Relaxed structures from a DFT study of the gas-phase ligand exchange TaI5 + Al(CH3)3 → Ta(CH3)I4 + Al(CH3)2I

They can include metastable forms and fragments. Learned potentials proposed many of the starting structures.

The products' complex (1 Al, 3 C, 9 H, 5 I and 1 Ta atoms, singlet), relaxed in ωB97X-D3(BJ):
19
pbc="F F F"
Ta 0.045 -1.812 1.662
I 1.176 0.82 1.413
I 2.347 -2.565 0.56
I -1.186 -4.108 1.693
I -0.779 -1.511 -1.076
I 0.754 -1.786 4.169
Al 0.478 0.809 -1.132
C 2.093 0.579 -2.185
H 2.738 1.472 -2.123
H 2.681 -0.285 -1.838
H 1.852 0.415 -3.25
C -1.705 -0.539 1.849
H -1.822 0.3 1.155
H -1.692 -0.142 2.877
H -2.58 -1.202 1.745
C -0.89 2.176 -1.343
H -1.345 2.128 -2.347
H -1.702 2.066 -0.606
H -0.464 3.186 -1.22

An intermediate (1 Al, 3 C, 9 H, 5 I and 1 Ta atoms, singlet), relaxed in ωB97X-D3(BJ):
19
pbc="F F F"
Ta -1.554 -0.727 1.619
I -0.654 1.975 1.492
I -2.553 -3.141 1.978
I -3.247 -0.151 -0.33
I -2.948 0.225 3.642
I 0.679 -1.299 2.918
Al 0.55 0.7 -0.418
C -0.177 -1.282 -0.236
H 0.874 -1.605 -0.158
H -0.482 -1.206 -1.293
H -0.72 -2.191 0.092
C 2.453 0.651 -0.003
H 2.672 0.29 1.013
H 3.002 0.006 -0.713
H 2.881 1.664 -0.095
C -0.105 1.405 -2.112
H 0.265 0.81 -2.965
H 0.267 2.435 -2.253
H -1.203 1.439 -2.179
